Relaxed structures from a DFT study of the 180° domain wall on (10-10) in wurtzite Ga0.685Sc0.315N

They can include metastable forms and reference structures, such as a clean host or a free molecule. Learned potentials proposed many of the starting structures, and made any amorphous part.

The alloy with the wall at one place (Ga74N108Sc34), relaxed in r2SCAN+rVV10:
216
Lattice="10.3757 0 0.0091 0 9.8788 -0.0052 0.0228 1.6328 25.743" pbc="T T T"
N 2.747 5.693 0.828
N 2.888 2.28 0.921
Ga 4.807 5.71 0.922
N 8 5.675 0.931
N 8.08 8.85 0.901
Ga 4.863 2.318 0.998
Ga 10.031 2.376 1.048
Sc 10.113 5.658 0.954
Ga 4.837 8.981 0.963
Ga 10.052 8.956 1.033
N 8.04 2.459 1.117
N 2.858 9.033 1.074
N 5.443 7.317 1.777
Ga 7.422 7.283 1.813
N 0.237 0.73 1.929
N 5.415 0.704 1.896
Sc 7.479 0.659 1.918
Ga 2.222 0.751 1.895
Sc 2.362 3.992 1.905
N 5.38 4.057 1.871
Ga 7.387 4.107 1.884
N 0.294 3.935 1.963
Sc 2.29 7.327 1.993
N 0.222 7.385 1.996
N 2.856 0.779 3.745
N 8.064 4.193 3.716
Ga 10.015 0.7 3.842
Ga 4.814 0.764 3.755
Ga 4.855 4.044 3.824
Ga 10.001 4.072 3.794
Sc 4.995 7.27 3.819
N 7.943 7.315 3.752
Ga 9.944 7.324 3.835
N 8.092 0.612 3.874
N 2.914 4.133 3.911
N 2.944 7.242 3.96
N 5.43 2.386 4.637
Sc 7.541 2.42 4.698
N 0.272 5.68 4.738
N 0.192 8.941 4.742
N 5.457 9.067 4.711
N 0.098 2.41 4.753
Sc 2.211 2.43 4.812
Ga 2.249 5.684 4.849
Ga 7.458 5.693 4.764
Ga 7.428 8.932 4.755
Sc 2.279 8.968 4.823
N 5.515 5.548 4.879
Ga 10.062 5.704 6.624
N 8.129 5.775 6.581
N 8.015 8.836 6.616
Ga 9.99 8.918 6.605
Sc 4.872 2.432 6.67
Ga 10.012 2.425 6.675
N 8.055 2.452 6.686
Ga 4.815 5.635 6.716
N 2.843 5.665 6.732
Sc 4.929 8.942 6.715
N 2.773 2.387 6.823
N 2.85 8.999 6.833
N 0.152 0.718 7.508
N 0.314 7.329 7.497
N 5.538 0.768 7.633
Ga 2.261 7.317 7.645
Ga 7.43 7.266 7.61
Ga 2.157 0.737 7.667
Sc 7.593 0.717 7.665
N 0.224 4.063 7.65
Ga 2.214 4.054 7.698
N 5.433 4.112 7.724
Sc 7.506 4.137 7.686
N 5.477 7.181 7.683
Sc 4.825 0.753 9.53
Ga 4.846 7.246 9.535
N 2.847 7.287 9.537
N 8.006 7.281 9.491
Sc 10.086 7.288 9.516
N 2.669 0.747 9.567
Sc 10.162 0.751 9.603
N 2.868 4.064 9.551
Ga 4.838 4.09 9.565
Ga 10.04 4.072 9.603
N 8.065 0.737 9.698
N 8.103 4.088 9.67
N 5.505 2.489 10.431
N 5.483 8.866 10.392
Ga 7.432 8.906 10.444
Ga 7.451 2.44 10.487
N 0.291 2.504 10.528
Ga 2.23 2.46 10.479
N 0.332 5.624 10.536
Ga 2.269 5.662 10.516
Ga 7.41 5.701 10.525
Ga 2.249 8.915 10.491
N 5.442 5.678 10.557
N 0.31 8.918 10.609
N 2.844 2.452 12.312
N 8.041 2.51 12.331
N 8.039 8.828 12.297
N 2.853 8.892 12.327
Sc 4.926 2.44 12.418
Ga 9.992 2.459 12.36
N 2.878 5.676 12.4
Ga 4.836 5.678 12.445
N 8.093 5.714 12.369
Ga 10.041 5.684 12.383
Sc 4.93 8.899 12.398
Ga 9.999 8.9 12.424
Ga 2.246 4.027 13.236
N 0.268 4.051 13.202
Ga 7.479 4.103 13.239
N 0.259 7.301 13.313
Ga 2.246 7.32 13.252
Ga 7.469 7.29 13.294
Sc 2.206 10.616 13.276
Sc 7.662 10.598 13.334
N 5.509 4.138 13.37
N 5.495 7.212 13.38
N 0.03 10.627 13.364
N 5.484 10.604 13.396
N 2.408 3.894 15.195
N 7.671 3.987 15.166
N 2.369 7.434 15.206
N 7.564 7.44 15.248
Sc 0.297 3.945 15.251
Ga 5.62 4.008 15.288
Ga 5.59 7.345 15.309
Ga 0.384 7.368 15.284
N 2.351 10.623 15.336
Ga 5.593 10.566 15.33
N 7.547 10.527 15.37
Ga 0.353 10.586 15.37
Sc 2.983 5.655 16.1
Ga 3.003 2.341 16.215
N 5.012 2.351 16.231
N 5.096 5.661 16.155
Sc 8.13 5.703 16.183
N 10.226 5.736 16.173
Ga 2.978 9.003 16.173
N 4.938 8.955 16.236
Ga 8.193 8.974 16.23
N 10.143 8.954 16.24
Sc 8.092 2.331 16.326
N 10.154 2.255 16.358
N 2.348 9.039 18.017
N 2.376 2.335 18.115
N 2.476 5.597 18.115
Ga 0.406 8.995 18.106
Ga 5.598 9.009 18.11
N 7.54 9.068 18.067
Ga 0.416 2.276 18.189
Ga 5.562 2.284 18.159
N 7.666 5.524 18.221
Sc 0.366 5.609 18.162
Sc 5.56 5.597 18.168
N 7.496 2.323 18.312
N 4.9 3.853 19.022
Ga 2.972 3.953 19.037
Ga 2.982 10.574 19.023
Sc 2.991 7.359 19.077
N 5.107 7.405 19.11
Sc 8.119 7.366 19.088
N 10.231 7.39 19.084
N 4.941 10.565 19.094
Ga 8.172 10.587 19.12
N 10.136 10.559 19.116
N 10.16 3.846 19.173
Ga 8.207 3.892 19.18
N 2.4 4.056 20.907
N 2.332 10.424 20.869
Ga 0.417 3.937 21.01
Sc 5.529 3.887 20.977
N 7.598 3.857 21.027
Ga 5.616 7.371 21.006
Ga 0.383 10.549 20.97
Ga 5.588 10.542 20.986
N 7.553 10.552 20.982
Sc 0.373 7.32 21.079
N 2.433 7.277 21.057
N 7.587 7.396 21.07
N 4.991 5.71 21.816
Sc 2.879 2.284 21.889
Ga 8.226 2.257 21.924
Ga 3.012 5.642 21.879
Ga 3.029 8.906 21.902
N 4.943 2.195 22.006
N 10.224 2.302 21.966
N 10.219 5.51 21.99
Sc 8.143 5.615 21.968
N 4.987 8.953 21.958
Ga 8.16 8.998 21.979
N 10.089 9.065 22.007
N 2.323 8.853 23.71
Ga 5.618 2.231 23.84
N 7.586 2.194 23.778
Ga 0.453 5.578 23.835
N 2.463 5.593 23.802
Sc 5.453 5.676 23.845
Ga 0.391 8.937 23.798
N 7.551 8.93 23.839
Ga 0.372 2.37 23.877
N 2.304 2.432 23.851
N 7.502 5.717 23.909
Ga 5.592 8.979 23.853
Ga 2.949 7.3 24.639
N 10.169 7.267 24.608
Ga 3.017 3.95 24.734
Ga 8.162 7.314 24.717
N 4.916 7.42 24.749
Ga 8.224 10.509 24.712
N 5.066 3.86 24.785
Sc 8.059 3.972 24.802
N 10.186 3.997 24.811
Sc 2.855 10.567 24.775
N 4.974 10.56 24.763
N 10.26 10.568 24.796

The alloy with the wall at one place (Ga74N108Sc34), relaxed in r2SCAN+rVV10:
216
Lattice="10.3757 0 -0.0021 0 9.8788 -0.001 -0.0049 1.6436 25.7263" pbc="T T T"
N 2.838 2.541 0.926
N 8.042 2.484 0.924
N 2.662 8.841 0.918
N 8.09 8.934 0.861
Sc 10.204 8.913 0.917
Ga 4.81 2.424 1.007
Ga 10.031 2.436 0.98
N 8.117 5.597 0.954
Ga 10.091 5.632 1.044
Ga 4.722 8.935 1.016
N 2.794 5.694 1.132
Ga 4.747 5.668 1.052
N 5.294 0.727 1.845
Sc 7.425 0.729 1.819
N 0.204 0.818 1.866
Sc 2.292 0.777 1.858
N 0.268 4.017 1.931
N 5.459 4.041 1.932
Ga 2.211 4.067 1.927
Ga 7.425 4.058 1.866
N 5.344 7.314 1.928
Sc 7.455 7.287 1.9
N 0.24 7.193 2.049
Ga 2.197 7.268 2.016
N 2.869 4.132 3.748
N 8.048 4.136 3.728
Ga 4.805 4.088 3.81
Ga 9.997 4.071 3.798
Ga 4.789 7.248 3.826
N 2.758 0.627 3.86
Sc 4.856 0.67 3.861
N 7.907 0.656 3.874
Sc 10.033 0.695 3.854
Ga 10.004 7.23 3.904
N 2.831 7.305 3.878
N 8.069 7.27 3.907
N 0.222 2.472 4.737
N 5.483 8.794 4.726
Sc 2.324 2.422 4.784
N 5.262 2.478 4.838
Sc 7.399 2.466 4.781
N 0.259 5.629 4.815
Ga 2.22 5.651 4.756
N 5.451 5.657 4.774
Ga 7.413 5.672 4.772
Ga 2.19 8.907 4.806
Ga 7.421 8.852 4.79
N 0.24 8.817 4.853
N 2.893 5.534 6.594
N 8.01 5.616 6.644
N 2.827 9.014 6.636
Ga 4.746 2.416 6.741
Sc 10.135 2.441 6.745
N 8.081 2.507 6.707
Ga 4.834 5.591 6.664
Ga 9.974 5.669 6.674
N 7.971 8.811 6.671
Ga 9.949 8.837 6.693
Sc 4.902 8.91 6.689
N 2.743 2.344 6.822
N 0.174 0.566 7.628
Ga 2.167 0.659 7.64
N 5.438 0.818 7.588
Sc 7.505 0.756 7.598
Ga 2.236 4.03 7.649
N 5.43 4.009 7.649
Ga 7.389 4.045 7.627
Ga 7.392 7.191 7.614
Sc 2.236 7.275 7.573
N 0.301 4.197 7.702
N 5.425 7.156 7.692
N 0.16 7.264 7.65
N 2.731 0.67 9.517
Ga 9.981 0.687 9.487
N 2.891 3.906 9.472
Ga 4.827 3.996 9.53
N 8.031 4.04 9.481
Ga 9.981 4.091 9.5
N 8.023 7.154 9.46
Ga 9.968 7.225 9.524
N 2.878 7.404 9.521
Sc 4.838 0.74 9.578
N 8.033 0.808 9.581
Ga 4.832 7.299 9.565
N 0.172 2.379 10.217
Ga 2.136 2.339 10.307
Ga 7.497 2.44 10.422
N 5.336 5.644 10.441
Ga 7.367 5.6 10.389
Ga 2.151 8.936 10.412
N 5.529 2.469 10.488
N 0.215 5.655 10.501
Sc 2.337 5.656 10.462
N 0.095 8.916 10.467
N 5.482 8.873 10.489
Sc 7.593 8.916 10.505
N 2.189 2.354 12.237
Sc 0.093 2.368 12.313
N 7.46 5.543 12.328
N 2.276 8.871 12.343
Ga 5.629 2.4 12.412
N 7.709 2.399 12.401
Ga 5.479 5.623 12.396
Ga 5.548 8.967 12.449
Ga 0.355 5.717 12.468
N 2.331 5.737 12.499
Ga 0.3 8.904 12.462
N 7.51 9.032 12.568
Sc 2.844 3.959 13.324
N 4.933 3.977 13.26
Ga 8.173 4.054 13.336
Ga 2.965 7.34 13.304
N 4.951 7.301 13.311
Sc 2.874 10.615 13.259
N 4.986 10.656 13.288
N 10.144 4.127 13.407
Sc 8.048 7.231 13.367
N 10.112 7.305 13.372
N 10.106 10.499 13.415
Ga 8.143 10.637 13.386
N 2.286 7.366 15.123
Sc 5.534 3.987 15.233
N 7.625 4.054 15.215
Ga 0.359 7.339 15.226
Ga 5.523 7.306 15.218
Ga 5.541 10.639 15.195
N 7.491 10.766 15.209
N 2.291 3.911 15.332
Ga 0.34 4.005 15.283
N 7.486 7.211 15.345
Ga 0.353 10.642 15.267
N 2.279 10.743 15.252
N 4.951 8.983 16.02
N 4.856 5.717 16.103
Ga 8.139 2.44 16.179
N 10.096 2.372 16.201
Ga 8.196 5.628 16.214
Sc 2.798 5.685 16.206
N 10.201 5.691 16.197
Sc 2.845 9.018 16.182
Sc 8.116 9.004 16.174
N 10.253 8.984 16.237
N 4.88 2.272 16.275
Ga 2.931 2.358 16.281
N 7.476 2.473 18.02
N 7.548 5.587 18.049
Ga 0.372 2.378 18.07
N 2.325 2.381 18.149
Ga 5.523 2.376 18.129
Sc 5.469 5.613 18.078
Ga 0.381 5.671 18.096
Ga 0.437 8.993 18.137
Sc 5.405 9.042 18.072
N 7.467 9.022 18.11
N 2.358 5.662 18.268
N 2.431 8.992 18.258
N 10.092 4.02 18.915
Ga 8.137 4.016 18.995
N 4.924 7.317 19.044
Sc 8.115 7.312 19.041
N 10.196 7.33 18.963
N 4.898 3.913 19.129
Ga 2.954 3.979 19.12
Ga 2.957 7.315 19.141
N 10.201 10.629 19.062
Ga 2.954 10.682 19.146
Sc 8.105 10.687 19.095
N 4.922 10.736 19.18
Sc 0.287 4.004 20.936
N 7.564 4 20.922
N 2.364 3.979 20.974
Ga 5.561 3.954 20.97
Sc 0.357 7.341 20.981
N 2.467 7.324 21.031
Sc 5.474 7.334 21.004
Ga 0.371 10.651 20.977
N 2.328 10.675 20.991
Ga 5.536 10.692 21.033
N 7.597 7.332 21.067
N 7.484 10.653 21.082
N 10.069 2.32 21.945
Ga 2.985 2.396 21.942
N 4.914 5.54 21.861
Ga 2.98 5.599 21.874
Ga 8.129 5.635 21.916
Ga 2.971 9.047 21.875
Ga 8.142 9.029 21.941
N 4.892 9.102 21.899
N 10.103 9.067 21.909
N 4.943 2.399 22.001
Ga 8.123 2.381 21.961
N 10.083 5.672 22.011
N 2.357 5.555 23.718
Ga 0.403 9.047 23.732
N 2.346 9.09 23.703
Ga 0.365 2.398 23.782
N 2.308 2.4 23.802
N 7.51 2.402 23.831
Ga 0.405 5.601 23.821
N 7.543 5.583 23.755
N 7.569 9.046 23.793
Ga 5.548 2.381 23.887
Sc 5.463 5.624 23.858
Sc 5.478 9.029 23.886
Ga 8.19 10.648 24.649
N 10.159 10.635 24.589
Ga 2.933 4.003 24.701
Ga 8.143 4.027 24.695
N 10.135 4.011 24.728
Sc 8.264 7.299 24.654
Ga 2.886 10.65 24.682
N 4.902 3.923 24.81
N 0.059 7.34 24.776
Sc 2.671 7.334 24.786
N 4.847 7.324 24.844
N 4.847 10.725 24.824

The alloy with the wall at one place (Ga74N108Sc34), relaxed in r2SCAN+rVV10:
216
Lattice="10.3757 0 0 0 9.8788 0 -0.0101 1.6409 25.7265" pbc="T T T"
N 2.84 2.545 0.924
N 8.044 2.487 0.926
N 2.664 8.846 0.919
N 8.092 8.939 0.863
Sc 10.206 8.917 0.92
Ga 4.812 2.428 1.004
Ga 10.032 2.44 0.983
N 8.118 5.601 0.956
Ga 10.092 5.637 1.049
Ga 4.748 5.671 1.045
Ga 4.725 8.939 1.015
N 2.794 5.699 1.13
N 5.297 0.732 1.842
Sc 7.428 0.733 1.821
N 0.21 0.822 1.866
Sc 2.297 0.783 1.857
N 0.269 4.021 1.933
N 5.462 4.047 1.924
Ga 2.211 4.071 1.923
Ga 7.427 4.061 1.868
N 5.346 7.316 1.92
Sc 7.457 7.291 1.9
Ga 2.2 7.273 2.014
N 0.243 7.199 2.053
N 2.872 4.137 3.741
N 8.051 4.138 3.732
Ga 4.81 4.096 3.801
Ga 10.001 4.075 3.806
Ga 4.794 7.251 3.818
N 2.763 0.637 3.861
Sc 4.863 0.68 3.859
N 7.918 0.662 3.875
Sc 10.043 0.703 3.856
Ga 10.01 7.238 3.915
N 2.834 7.311 3.878
N 8.075 7.273 3.907
N 0.233 2.476 4.74
Ga 2.215 5.655 4.746
N 5.496 8.797 4.702
Sc 2.333 2.432 4.784
N 5.274 2.493 4.82
Sc 7.403 2.467 4.784
N 0.258 5.635 4.82
N 5.453 5.664 4.769
Ga 7.412 5.677 4.766
Ga 2.195 8.916 4.801
Ga 7.431 8.859 4.784
N 0.247 8.829 4.866
N 2.89 5.525 6.581
N 8.016 5.626 6.646
N 2.847 9.021 6.632
Ga 4.777 2.43 6.733
N 8.09 2.51 6.713
Ga 4.826 5.59 6.66
Ga 9.97 5.675 6.689
N 7.988 8.807 6.667
Ga 9.967 8.85 6.72
Sc 4.919 8.911 6.667
N 2.79 2.354 6.824
Sc 10.132 2.433 6.755
N 5.472 0.817 7.511
Ga 2.24 0.674 7.605
Sc 7.557 0.751 7.607
Ga 2.242 4.028 7.608
N 5.427 4.021 7.625
Ga 7.419 4.051 7.606
Ga 7.406 7.198 7.587
N 0.147 7.266 7.643
Sc 2.255 7.276 7.551
N 0.199 0.579 7.66
N 0.272 4.183 7.664
N 5.381 7.162 7.671
N 2.292 3.945 9.542
N 7.52 7.193 9.542
Ga 0.375 0.669 9.602
N 2.436 0.688 9.575
Sc 5.301 0.747 9.575
N 7.396 0.796 9.646
Ga 0.318 4.042 9.586
Ga 5.523 4.046 9.601
N 7.512 4.019 9.563
Ga 5.534 7.218 9.623
Ga 0.298 7.317 9.602
N 2.277 7.383 9.584
N 10.049 2.352 10.309
Ga 8.101 2.394 10.428
Ga 2.92 2.387 10.451
N 4.947 5.637 10.518
Ga 8.14 5.605 10.466
Sc 2.88 5.666 10.506
N 10.12 5.664 10.548
Ga 2.937 8.903 10.519
Sc 8.047 8.956 10.52
N 10.144 8.957 10.543
N 4.876 2.501 10.554
N 4.912 8.812 10.566
N 2.207 2.355 12.243
Sc 0.158 2.358 12.345
N 7.496 5.545 12.312
Ga 5.61 2.396 12.361
N 7.625 2.393 12.37
Ga 5.546 5.613 12.365
Ga 0.36 8.904 12.427
N 2.315 8.869 12.358
Ga 5.515 8.954 12.434
Ga 0.337 5.715 12.453
N 2.27 5.734 12.467
N 7.451 9.027 12.502
Sc 2.854 3.981 13.336
N 4.95 3.988 13.262
Ga 8.153 4.032 13.339
Ga 2.964 7.308 13.323
N 4.959 7.271 13.322
Sc 2.883 10.616 13.305
N 4.978 10.655 13.291
N 10.125 4.113 13.409
Sc 8.036 7.25 13.364
N 10.107 7.321 13.362
N 10.089 10.486 13.411
Ga 8.108 10.627 13.36
N 2.277 7.344 15.13
Sc 5.53 3.979 15.234
N 7.619 4.042 15.218
Ga 0.346 7.331 15.215
Ga 5.515 7.292 15.22
Ga 5.535 10.63 15.189
N 7.487 10.75 15.196
N 2.281 3.901 15.328
Ga 0.326 3.997 15.281
N 7.481 7.206 15.342
Ga 0.33 10.629 15.267
N 2.258 10.731 15.274
N 4.939 8.974 16.021
N 4.846 5.706 16.113
Ga 8.131 2.426 16.177
N 10.086 2.363 16.205
Ga 8.19 5.621 16.211
Sc 2.791 5.671 16.219
N 10.194 5.684 16.196
Sc 2.836 9.002 16.189
Sc 8.11 8.996 16.179
N 10.244 8.971 16.241
N 4.871 2.261 16.275
Ga 2.923 2.35 16.287
N 7.468 2.464 18.018
N 7.544 5.582 18.047
Ga 0.364 2.372 18.07
Ga 5.515 2.369 18.128
Sc 5.465 5.607 18.082
Ga 0.37 5.666 18.096
Ga 0.429 8.987 18.139
Sc 5.397 9.037 18.072
N 7.46 9.016 18.112
N 2.317 2.377 18.153
N 2.347 5.656 18.276
N 2.424 8.985 18.262
N 10.085 4.014 18.917
Ga 8.131 4.009 18.993
N 4.917 7.312 19.046
Sc 8.109 7.306 19.042
N 10.188 7.324 18.967
N 4.892 3.906 19.13
Ga 2.948 3.974 19.125
Ga 2.952 7.309 19.145
N 10.194 10.623 19.066
Ga 2.947 10.677 19.148
Sc 8.098 10.682 19.096
N 4.915 10.731 19.181
Sc 0.282 4.002 20.936
N 7.56 3.997 20.921
N 2.359 3.976 20.977
Ga 5.557 3.95 20.971
Sc 0.352 7.339 20.982
N 2.462 7.322 21.034
Sc 5.469 7.331 21.006
Ga 0.367 10.648 20.979
N 2.323 10.673 20.993
Ga 5.531 10.689 21.034
N 7.592 7.33 21.069
N 7.48 10.651 21.084
N 10.066 2.318 21.947
Ga 2.982 2.393 21.944
N 4.911 5.537 21.86
Ga 2.976 5.596 21.875
Ga 8.125 5.632 21.916
Ga 2.967 9.045 21.876
Ga 8.138 9.027 21.943
N 4.888 9.099 21.9
N 10.099 9.065 21.912
N 4.94 2.396 22.001
Ga 8.12 2.379 21.962
N 10.079 5.669 22.014
N 2.353 5.554 23.719
Ga 0.401 9.047 23.733
N 2.343 9.091 23.704
Ga 0.363 2.398 23.783
N 2.306 2.4 23.803
N 7.509 2.401 23.832
Ga 0.402 5.6 23.821
N 7.541 5.582 23.756
N 7.568 9.045 23.795
Ga 5.547 2.38 23.886
Sc 5.462 5.624 23.856
Sc 5.477 9.029 23.886
N 10.158 10.635 24.592
Ga 2.932 4.003 24.7
Ga 8.143 4.027 24.696
N 10.134 4.011 24.731
Sc 8.264 7.299 24.656
Ga 8.19 10.648 24.651
Ga 2.886 10.65 24.683
N 4.901 3.923 24.807
N 0.059 7.34 24.777
Sc 2.669 7.334 24.785
N 4.843 7.324 24.838
N 4.846 10.726 24.823

The alloy with the wall at one place (Ga74N108Sc34), relaxed in r2SCAN+rVV10:
216
Lattice="10.3757 0 0 0 9.8788 0 -0.0101 1.6409 25.7265" pbc="T T T"
N 2.849 2.542 0.931
N 8.053 2.486 0.928
N 2.672 8.842 0.923
N 8.1 8.933 0.866
Sc 10.213 8.911 0.923
Ga 4.821 2.425 1.011
Ga 10.04 2.438 0.986
N 8.127 5.599 0.959
Ga 4.733 8.936 1.02
Ga 10.1 5.634 1.052
N 2.804 5.696 1.137
Ga 4.757 5.669 1.054
N 5.308 0.728 1.846
Sc 7.438 0.729 1.823
N 0.213 0.818 1.868
Sc 2.301 0.778 1.86
N 0.279 4.019 1.934
N 5.471 4.042 1.933
Ga 2.221 4.069 1.93
Ga 7.436 4.059 1.872
N 5.356 7.315 1.929
Sc 7.467 7.288 1.908
Ga 2.208 7.27 2.021
N 0.25 7.194 2.059
N 2.882 4.135 3.748
N 8.06 4.137 3.734
Ga 4.817 4.091 3.808
Ga 10.009 4.072 3.804
Ga 4.802 7.249 3.825
N 2.771 0.627 3.86
Sc 4.868 0.671 3.86
N 7.92 0.657 3.878
Sc 10.045 0.696 3.858
Ga 10.017 7.231 3.919
N 2.843 7.307 3.881
N 8.083 7.27 3.916
N 0.241 2.472 4.733
N 5.499 8.794 4.722
Sc 2.342 2.423 4.785
N 5.271 2.481 4.835
Sc 7.408 2.466 4.785
N 0.271 5.627 4.828
Ga 2.231 5.653 4.756
N 5.466 5.659 4.771
Ga 7.428 5.673 4.781
Ga 2.204 8.91 4.81
Ga 7.436 8.854 4.796
N 0.253 8.822 4.867
N 2.905 5.536 6.589
N 2.843 9.022 6.639
Ga 4.761 2.42 6.737
Sc 10.15 2.443 6.74
N 8.099 2.512 6.705
Ga 4.847 5.593 6.654
N 8.025 5.616 6.657
Ga 9.986 5.665 6.692
N 7.985 8.812 6.678
Ga 9.961 8.843 6.709
Sc 4.92 8.91 6.681
N 2.757 2.346 6.823
Ga 2.17 0.662 7.644
N 5.47 0.818 7.568
Sc 7.543 0.763 7.61
Ga 2.249 4.035 7.648
N 5.449 4.016 7.638
Ga 7.409 4.044 7.642
Ga 7.411 7.192 7.628
Sc 2.25 7.277 7.568
N 0.173 0.581 7.653
N 0.309 4.184 7.723
N 5.442 7.154 7.687
N 0.172 7.266 7.659
N 2.735 0.668 9.507
Sc 4.827 0.731 9.53
Ga 10.019 0.704 9.534
N 2.908 3.942 9.46
Ga 4.846 4.028 9.508
N 8.029 4.02 9.5
Ga 9.988 4.06 9.524
N 8.036 7.175 9.48
Ga 9.981 7.244 9.531
Ga 4.84 7.276 9.548
N 2.883 7.381 9.512
N 8.054 0.817 9.602
N 0.257 2.384 10.333
Ga 2.205 2.353 10.339
Ga 7.393 5.602 10.434
Ga 2.181 8.931 10.447
Ga 7.426 2.434 10.469
N 5.486 2.463 10.462
N 5.415 5.648 10.469
N 0.206 5.65 10.511
Sc 2.288 5.656 10.466
N 0.179 8.917 10.491
N 5.448 8.871 10.497
Sc 7.517 8.927 10.503
N 2.847 2.384 12.171
Ga 4.812 2.397 12.264
N 8.039 5.52 12.273
N 2.855 8.841 12.274
N 7.965 2.398 12.354
Sc 10.06 2.377 12.365
Ga 9.99 5.62 12.372
Ga 4.852 5.713 12.356
N 2.915 5.765 12.413
Ga 4.817 8.878 12.353
Ga 10.014 8.984 12.41
N 8.074 9.081 12.486
N 5.344 4.014 13.197
Ga 7.387 3.998 13.246
Ga 2.17 7.318 13.22
N 5.302 10.614 13.238
Sc 2.401 4.025 13.34
N 0.107 7.295 13.276
N 5.49 7.306 13.266
Sc 7.604 7.259 13.325
N 0.308 10.538 13.328
Sc 2.425 10.585 13.286
Ga 7.36 10.686 13.252
N 0.293 4.092 13.355
N 2.228 7.352 15.136
N 7.556 4.048 15.208
Ga 5.541 7.314 15.226
Ga 5.477 10.631 15.242
N 7.45 10.767 15.188
Ga 0.368 4.006 15.305
Sc 5.434 3.985 15.259
Ga 0.279 7.329 15.257
Ga 0.379 10.643 15.28
N 2.375 3.919 15.41
N 7.554 7.226 15.372
N 2.331 10.739 15.356
N 4.948 8.962 16.036
Ga 8.118 2.439 16.135
N 4.869 5.754 16.119
N 10.093 2.375 16.186
Ga 8.175 5.604 16.196
Sc 2.818 5.717 16.228
N 10.175 5.664 16.197
Sc 2.854 8.982 16.193
Sc 8.112 9.037 16.159
N 10.236 9 16.23
N 4.882 2.259 16.315
Ga 2.95 2.354 16.351
N 7.492 2.465 18.008
N 7.552 5.581 18.048
Ga 0.367 2.376 18.075
Sc 5.48 5.616 18.092
Ga 0.38 5.665 18.098
Ga 0.439 8.996 18.137
Sc 5.41 9.04 18.088
N 7.468 9.029 18.11
N 2.316 2.382 18.192
Ga 5.544 2.371 18.153
N 2.355 5.664 18.284
N 2.432 8.987 18.268
N 10.094 4.018 18.92
Ga 8.14 4.011 18.991
Sc 8.12 7.313 19.026
N 10.199 7.33 18.953
N 4.903 3.912 19.136
Ga 2.956 3.983 19.138
N 4.926 7.317 19.059
N 10.204 10.626 19.066
Sc 8.109 10.687 19.098
Ga 2.958 7.314 19.157
Ga 2.955 10.678 19.162
N 4.925 10.733 19.195
Sc 0.293 4.003 20.94
N 7.571 3.997 20.923
N 2.37 3.982 20.989
Ga 5.567 3.954 20.979
Sc 0.353 7.341 20.978
N 2.463 7.324 21.044
Sc 5.49 7.333 21.014
Ga 0.378 10.65 20.983
N 2.333 10.672 21.005
Ga 5.541 10.689 21.046
N 7.614 7.331 21.06
N 7.489 10.652 21.088
N 4.921 5.542 21.867
Ga 2.985 5.602 21.884
Ga 8.137 5.633 21.916
Ga 2.976 9.044 21.885
Ga 8.15 9.028 21.944
N 4.898 9.097 21.908
N 10.11 9.066 21.914
N 10.076 2.319 21.951
Ga 2.991 2.396 21.952
N 4.949 2.399 22.009
Ga 8.129 2.38 21.965
N 10.091 5.67 22.016
N 2.364 5.556 23.728
Ga 0.411 9.046 23.736
N 2.352 9.09 23.712
Ga 0.373 2.398 23.787
N 2.316 2.4 23.81
N 7.518 2.401 23.836
Ga 0.413 5.602 23.824
N 7.551 5.583 23.756
N 7.578 9.044 23.796
Ga 5.556 2.381 23.893
Sc 5.472 5.624 23.863
Sc 5.487 9.028 23.894
N 10.167 10.634 24.594
Ga 2.941 4.003 24.707
Ga 8.152 4.028 24.698
N 10.143 4.012 24.734
Sc 8.272 7.299 24.659
Ga 2.895 10.65 24.689
Ga 8.199 10.647 24.653
N 4.911 3.923 24.814
N 0.067 7.34 24.78
Sc 2.68 7.334 24.793
N 4.855 7.323 24.847
N 4.855 10.726 24.828
